Relaxed structures from a DFT study of a free-standing (001) film of 6 cation layers cut from brookite (Pbca) TiO2; indexed on a 9.2 × 5.4 × 5.1 Å cell, with 2 NH3 taken up on each face per 50 Å² cell

They can include metastable forms, forms that only their symmetry keeps from distorting, and reference structures, such as a clean host or a free molecule. Many lattices were held, and may come from another functional. Learned potentials proposed many of the starting structures, and made any amorphous part.

A film (12 H, 4 N, 48 O and 24 Ti atoms), relaxed in r2SCAN+rVV10:
88
Lattice="5.4414 0 0 0 9.1668 0 0 0 31.6" pbc="T T F"
H 1.053 2.076 6.99
H 4.561 6.112 7.284
H 0.077 3.324 7.456
N 0.715 2.607 7.79
H 0.531 6.864 7.807
N 4.984 6.677 8.011
H 4.475 7.555 8.037
O 3.438 2.13 8.055
O 2.227 7.01 8.339
H 2.571 6.111 8.539
O 0.768 0.04 8.868
Ti 2.321 3.264 8.927
Ti 4.839 1.292 8.98
O 3.455 4.716 8.95
O 3.525 0.082 9.71
O 0.769 4.462 9.7
Ti 1.926 8.144 9.763
Ti 4.744 5.632 9.95
O 4.852 2.115 10.567
O 2.145 2.45 10.559
O 0.52 7.098 10.754
O 3.298 6.664 10.861
Ti 0.599 3.48 11.418
Ti 3.252 1.066 11.454
O 4.605 4.651 11.607
O 1.86 9.064 11.591
O 4.607 0.05 12.311
O 1.896 4.51 12.31
Ti 3.242 5.846 12.488
Ti 0.518 7.921 12.465
O 3.322 2.084 13.074
O 0.608 2.468 13.062
O 4.828 6.678 13.397
O 2.085 7.054 13.401
Ti 4.954 1.19 13.96
Ti 2.233 3.389 13.966
O 3.545 4.654 14.181
O 0.814 9.064 14.157
O 3.529 0.075 14.865
O 0.82 4.489 14.868
Ti 4.894 5.727 15.09
Ti 2.167 8 15.089
O 4.856 2.095 15.624
O 2.135 2.471 15.628
O 3.291 6.676 15.971
O 0.572 7.052 15.973
Ti 3.255 1.146 16.506
Ti 0.539 3.418 16.511
O 4.62 4.659 16.734
O 1.886 9.074 16.728
O 4.602 0.072 17.418
O 1.894 4.481 17.44
Ti 3.195 5.775 17.639
Ti 0.474 7.973 17.63
O 3.32 2.093 18.203
O 0.622 2.468 18.195
O 4.826 6.669 18.526
O 2.099 7.054 18.533
Ti 4.907 1.261 19.11
Ti 2.19 3.337 19.132
O 3.54 4.634 19.288
O 0.812 9.094 19.287
O 3.544 0.068 19.991
O 0.846 4.48 20.005
Ti 4.898 5.65 20.143
Ti 2.108 8.064 20.181
O 4.85 2.082 20.736
O 2.188 2.517 20.845
O 3.294 6.697 21.028
O 0.562 7.033 21.041
Ti 3.406 1.051 21.648
Ti 0.779 3.56 21.834
O 4.623 4.667 21.889
O 1.937 9.047 21.895
Ti 3.309 5.876 22.616
O 4.692 0.135 22.651
O 1.939 4.626 22.727
Ti 0.387 7.849 22.673
H 0.135 1.528 23.06
O 0.48 2.427 23.258
O 4.711 6.715 23.541
N 3.165 2.099 23.586
H 3.665 2.981 23.555
H 2.175 2.279 23.791
N 1.994 7.194 23.808
H 2.634 7.911 24.138
H 3.594 1.54 24.313
H 1.659 6.666 24.61

A film (12 H, 4 N, 48 O and 24 Ti atoms), relaxed in r2SCAN+rVV10:
88
Lattice="5.4414 0 0 0 9.1668 0 0 0 31.6" pbc="T T F"
H 3.784 2.486 6.987
H 1.839 7.602 7.287
H 2.809 1.241 7.461
N 3.449 1.959 7.79
H 3.27 6.883 7.806
N 2.279 7.053 8.015
O 0.733 2.438 8.057
H 1.791 6.165 8.054
O 4.964 6.726 8.338
H 5.309 7.626 8.538
Ti 5.057 1.305 8.926
O 3.506 4.528 8.872
O 0.752 9.02 8.949
Ti 2.134 3.277 8.982
O 3.507 0.107 9.704
O 0.822 4.487 9.708
Ti 4.665 5.594 9.763
Ti 2.037 8.103 9.952
O 4.883 2.122 10.556
O 2.149 2.457 10.57
O 3.257 6.637 10.753
O 0.594 7.072 10.862
Ti 3.336 1.089 11.416
Ti 0.547 3.503 11.456
O 4.599 4.675 11.592
O 1.901 9.086 11.608
O 4.633 0.061 12.31
O 1.906 4.52 12.309
Ti 3.258 5.816 12.466
Ti 0.535 7.892 12.489
O 3.348 2.101 13.064
O 0.619 2.486 13.074
O 4.822 6.687 13.404
O 2.124 7.061 13.395
Ti 4.969 1.181 13.969
Ti 2.253 3.38 13.957
O 3.555 4.672 14.157
O 0.839 9.082 14.181
O 3.552 0.084 14.865
O 0.833 4.498 14.867
Ti 4.908 5.735 15.093
Ti 2.19 8.007 15.085
O 4.873 2.104 15.627
O 2.156 2.48 15.624
O 3.31 6.683 15.973
O 0.593 7.059 15.971
Ti 3.276 1.155 16.512
Ti 0.556 3.427 16.504
O 4.631 4.664 16.729
O 1.914 9.079 16.734
O 4.626 0.08 17.419
O 1.909 4.493 17.435
Ti 3.212 5.782 17.64
Ti 0.498 7.982 17.629
O 3.343 2.102 18.2
O 0.641 2.475 18.192
O 4.848 6.676 18.524
O 2.12 7.064 18.537
Ti 4.928 1.269 19.112
Ti 2.207 3.345 19.126
O 3.559 4.644 19.286
O 0.83 9.101 19.291
O 3.56 0.081 19.995
O 0.864 4.486 20
Ti 4.92 5.657 20.139
Ti 2.13 8.074 20.183
O 4.874 2.091 20.741
O 2.207 2.522 20.827
O 3.315 6.703 21.031
O 0.583 7.037 21.043
Ti 3.419 1.061 21.66
Ti 0.783 3.544 21.822
O 4.641 4.663 21.886
O 1.952 9.06 21.9
O 4.697 0.128 22.65
Ti 3.328 5.871 22.612
O 1.951 4.624 22.725
Ti 0.399 7.845 22.676
H 0.27 1.469 22.983
O 0.581 2.37 23.221
H 2.803 3.088 23.476
O 4.73 6.708 23.542
N 3.263 2.182 23.568
N 2.015 7.198 23.804
H 4.211 2.321 23.918
H 2.662 7.914 24.124
H 2.714 1.651 24.234
H 1.688 6.674 24.613

A film (12 H, 4 N, 48 O and 24 Ti atoms), relaxed in r2SCAN+rVV10:
88
Lattice="5.4414 0 0 0 9.1668 0 0 0 31.6" pbc="T T F"
H 1.045 2.082 6.986
H 5.44 6.223 7.355
H 0.072 3.324 7.47
H 3.956 6.91 7.689
N 0.716 2.607 7.793
N 4.907 6.762 8.028
O 3.441 2.118 8.052
H 5.378 7.663 8.114
O 2.149 6.949 8.377
H 2.459 6.047 8.616
O 0.78 0.035 8.868
Ti 2.332 3.256 8.921
O 3.475 4.706 8.947
Ti 4.843 1.283 8.983
O 3.531 0.075 9.711
O 0.779 4.472 9.693
Ti 1.945 8.124 9.774
Ti 4.756 5.638 9.935
O 4.857 2.118 10.562
O 2.149 2.452 10.555
O 0.524 7.1 10.771
O 3.299 6.669 10.855
Ti 0.602 3.486 11.416
Ti 3.254 1.069 11.456
O 4.614 4.661 11.6
O 1.866 9.067 11.596
O 4.612 0.057 12.312
O 1.903 4.514 12.305
Ti 3.248 5.851 12.484
Ti 0.522 7.926 12.47
O 3.325 2.088 13.073
O 0.611 2.476 13.058
O 4.83 6.683 13.399
O 2.092 7.057 13.402
Ti 4.959 1.194 13.96
Ti 2.237 3.395 13.966
O 3.55 4.659 14.179
O 0.82 9.072 14.162
O 3.536 0.08 14.865
O 0.824 4.493 14.866
Ti 4.899 5.733 15.09
Ti 2.174 8.004 15.089
O 4.861 2.1 15.623
O 2.141 2.475 15.627
O 3.299 6.682 15.972
O 0.58 7.056 15.974
Ti 3.263 1.151 16.506
Ti 0.545 3.423 16.511
O 4.626 4.664 16.734
O 1.895 9.078 16.731
O 4.611 0.076 17.42
O 1.901 4.489 17.436
Ti 3.202 5.78 17.64
Ti 0.483 7.979 17.631
O 3.331 2.098 18.201
O 0.629 2.471 18.194
O 4.836 6.674 18.527
O 2.109 7.062 18.537
Ti 4.914 1.265 19.114
Ti 2.198 3.341 19.127
O 3.547 4.641 19.287
O 0.817 9.098 19.292
O 3.548 0.077 19.998
O 0.853 4.482 20.001
Ti 4.909 5.653 20.141
Ti 2.118 8.07 20.184
O 4.862 2.087 20.742
O 2.196 2.519 20.829
O 3.303 6.7 21.033
O 0.571 7.034 21.045
Ti 3.406 1.057 21.663
Ti 0.773 3.54 21.823
O 4.63 4.659 21.888
O 1.94 9.057 21.902
Ti 3.318 5.867 22.614
O 4.684 0.124 22.653
O 1.94 4.62 22.727
Ti 0.388 7.841 22.678
H 0.259 1.464 22.984
O 0.57 2.366 23.221
H 2.782 3.08 23.485
O 4.72 6.704 23.544
N 3.253 2.179 23.571
N 2.004 7.194 23.805
H 4.203 2.327 23.911
H 2.651 7.91 24.125
H 2.719 1.639 24.242
H 1.677 6.67 24.614
